Relaxed crystal structures

MoTe2O7 (Pmn21), relaxed in r2SCAN+rVV10:
{"group": "Pmn2_1", "cell": {"a": 8.31, "b": 7.674, "c": 4.846}, "sites": [["Te", "4b", 0.2106, 0.1643, 0], ["Mo", "2a", 0, 0.4505, 0.4296], ["O", "2a", 0, 0.1108, 0.1595], ["O", "4b", 0.3011, 0.0776, 0.3345], ["O", "4b", 0.1762, 0.413, 0.2282], ["O", "2a", 0, 0.6678, 0.5271], ["O", "2a", 0, 0.3046, 0.7167]]}

CaPtMoO6 (P312), relaxed in r2SCAN+rVV10:
{"group": "P312", "cell": {"a": 5.202, "c": 4.895}, "sites": [["Ca", "1a", 0, 0, 0], ["Pt", "1d", "1/3", "2/3", 0.5], ["Mo", "1f", "2/3", "1/3", 0.5], ["O", "6l", 0.3742, 0.0117, 0.2831]]}

MoTe2O7 (P21/c), relaxed in r2SCAN+rVV10:
{"group": "P2_1/c", "cell": {"a": 4.233, "b": 8.58, "c": 15.861, "beta": 95.14}, "sites": [["Mo", "4e", 0.1213, 0.1361, 0.0683], ["Te", "4e", 0.1507, 0.5455, 0.7736], ["Te", "4e", 0.3133, 0.6948, 0.1075], ["O", "4e", 0.0271, 0.6078, 0.55], ["O", "4e", 0.0325, 0.1679, 0.5639], ["O", "4e", 0.0562, 0.1025, 0.1853], ["O", "4e", 0.0914, 0.1414, 0.3563], ["O", "4e", 0.4275, 0.5178, 0.189], ["O", "4e", 0.4309, 0.6589, 0.6918], ["O", "4e", 0.4738, 0.6265, 0.4316]]}

Pb2PdMoO6 (P21/m), relaxed in r2SCAN+rVV10:
{"group": "P2_1/m", "cell": {"a": 6.957, "b": 5.769, "c": 7.984, "beta": 91.91}, "sites": [["Pb", "2e", 0.1719, 0.25, 0.3271], ["Pb", "2e", 0.5531, 0.25, 0.8804], ["Pd", "2e", 0.0132, 0.25, 0.9831], ["Mo", "2e", 0.6978, 0.25, 0.3802], ["O", "4f", 0.181, -0.009, 0.0907], ["O", "4f", 0.8483, 0.0095, 0.3628], ["O", "2e", 0.5157, 0.25, 0.2137], ["O", "2e", 0.5914, 0.25, 0.5806]]}

MoPo2O7 (Pmn21), relaxed in r2SCAN+rVV10:
{"group": "Pmn2_1", "cell": {"a": 8.447, "b": 7.692, "c": 4.795}, "sites": [["Po", "4b", 0.2168, 0.1726, 0], ["Mo", "2a", 0, 0.4622, 0.428], ["O", "2a", 0, 0.1338, 0.1872], ["O", "4b", 0.2987, 0.0889, 0.3762], ["O", "4b", 0.1753, 0.4395, 0.229], ["O", "2a", 0, 0.6815, 0.5351], ["O", "2a", 0, 0.3156, 0.7171]]}

MoO2(TeO3) (P21/m), relaxed in r2SCAN+rVV10:
{"group": "P2_1/m", "cell": {"a": 3.941, "b": 6.51, "c": 8.151, "beta": 104.78}, "sites": [["Mo", "2e", 0.2281, 0.25, 0.3055], ["Te", "2e", 0.3142, 0.75, 0.1601], ["O", "4f", 0.1263, 0.5409, 0.2724], ["O", "2e", 0.2871, 0.25, 0.5192], ["O", "2e", 0.0589, 0.25, 0.0302], ["O", "2e", 0.6542, 0.25, 0.2807]]}

MoTe2O7 (P-1), relaxed in r2SCAN+rVV10:
{"group": "P-1", "cell": {"a": 4.279, "b": 7.982, "c": 8.911, "alpha": 66.64, "beta": 90.72, "gamma": 96.42}, "sites": [["Mo", "2i", 0.1295, 0.0936, 0.1301], ["Te", "2i", 0.2209, 0.7688, 0.5378], ["Te", "2i", 0.1782, 0.59, 0.2145], ["O", "2i", -0.0128, 0.8459, 0.1035], ["O", "2i", 0.0864, 0.3198, 0.0945], ["O", "2i", 0.016, 0.9754, 0.35], ["O", "2i", 0.7509, 0.4943, 0.2847], ["O", "2i", 0.2058, 0.3331, 0.4033], ["O", "2i", 0.3159, 0.6839, 0.3749], ["O", "2i", 0.529, 0.085, 0.1287]]}

MoTe2O7 (P21/c), relaxed in r2SCAN+rVV10:
{"group": "P2_1/c", "cell": {"a": 4.137, "b": 8.592, "c": 16.231, "beta": 93.28}, "sites": [["Mo", "4e", 0.9307, 0.1289, 0.0698], ["Te", "4e", 0.1312, 0.5458, 0.7724], ["Te", "4e", 0.3498, 0.6968, 0.1116], ["O", "4e", 0.0383, 0.6084, 0.5493], ["O", "4e", -0.0008, 0.1734, 0.567], ["O", "4e", 0.0437, 0.0984, 0.1858], ["O", "4e", 0.0723, 0.1429, 0.3532], ["O", "4e", 0.4409, 0.5192, 0.1902], ["O", "4e", 0.4444, 0.6553, 0.6931], ["O", "4e", 0.485, 0.6171, 0.4291]]}
